Relaxed structures: Fm-3m PbSe(110) on F-43m ScPtSb(110)

1 cell of PbSe(110) on 1 of ScPtSb(110), with [1-10] along [1-10]; the film is strained by +3.1% and +3.1% in the plane and −2.6% along its normal. The learned potential PET-MAD placed the film on the substrate, for up to three pairs of terminations. DFT then relaxed up to 6 Å on each side of the interface, with the rest of the substrate held and the rest of the film rigid, and the same atoms of each slab alone.

The interface (11 Pb, 10 Pt, 10 Sb, 10 Sc and 11 Se atoms), relaxed in r2SCAN+rVV10:
52
Lattice="4.482 0 0 0 6.3384 0 0 0 57.6" pbc="T T F"
Sb 2.244 6.236 6.958
Sc 2.244 3.084 7.237
Pt 0.001 1.497 7.32
Sb 0 3.183 9.389
Pt 2.238 4.739 9.387
Sc 0.001 6.318 9.37
Sb 2.241 0 11.622
Pt 0 1.585 11.622
Sc 2.241 3.169 11.622
Sc 0 0 13.863
Sb 0 3.169 13.863
Pt 2.241 4.754 13.863
Sb 2.241 0 16.104
Pt 0 1.585 16.104
Sc 2.241 3.169 16.104
Sc 0 0 18.345
Sb 0 3.169 18.345
Pt 2.241 4.754 18.345
Sb 2.241 0 20.586
Pt 0 1.585 20.586
Sc 2.241 3.169 20.586
Sb 0 3.162 22.826
Pt 2.241 4.755 22.824
Sc 0 6.333 22.826
Sc 2.241 3.163 25.047
Sb 2.241 0.006 25.058
Pt 0 1.55 25.068
Pt 2.241 4.729 27.173
Sb 0 3.16 27.3
Sc 0 0.107 27.436
Se 2.241 0.103 29.221
Pb 2.241 3.134 29.611
Pb 0 0.369 31.619
Se 0 3.869 31.721
Se 2.241 0.612 33.652
Pb 2.241 3.727 33.733
Pb 0 0.591 35.884
Se 0 3.76 35.884
Se 2.241 0.591 37.999
Pb 2.241 3.76 37.999
Pb 0 0.591 40.115
Se 0 3.76 40.115
Se 2.241 0.591 42.23
Pb 2.241 3.76 42.23
Pb 0 0.591 44.345
Se 0 3.76 44.345
Se 2.242 0.448 46.379
Pb 2.241 3.932 46.388
Se 0.001 3.807 48.737
Pb 4.476 0.643 48.751
Se 2.239 0.502 50.63
Pb 2.243 4.07 50.596

The strained slab of Fm-3m PbSe(110) alone (11 Pb and 11 Se atoms), relaxed in r2SCAN+rVV10:
22
Lattice="4.482 0 0 0 6.3384 0 0 0 34.56" pbc="T T F"
Se 2.241 0.664 6.767
Pb 2.242 3.418 6.817
Pb 0 0.476 8.661
Se 0.001 3.703 8.679
Se 2.242 0.706 10.993
Pb 2.241 3.564 11.013
Pb 0 0.568 13.055
Se 0 3.737 13.055
Se 2.241 0.568 15.171
Pb 2.241 3.737 15.171
Pb 0 0.568 17.286
Se 0 3.737 17.286
Se 2.241 0.568 19.401
Pb 2.241 3.737 19.401
Pb 0 0.568 21.517
Se 0 3.737 21.517
Se 2.242 0.424 23.55
Pb 2.242 3.908 23.559
Pb 4.476 0.619 25.923
Se 0.001 3.783 25.908
Se 2.239 0.479 27.802
Pb 2.243 4.046 27.767
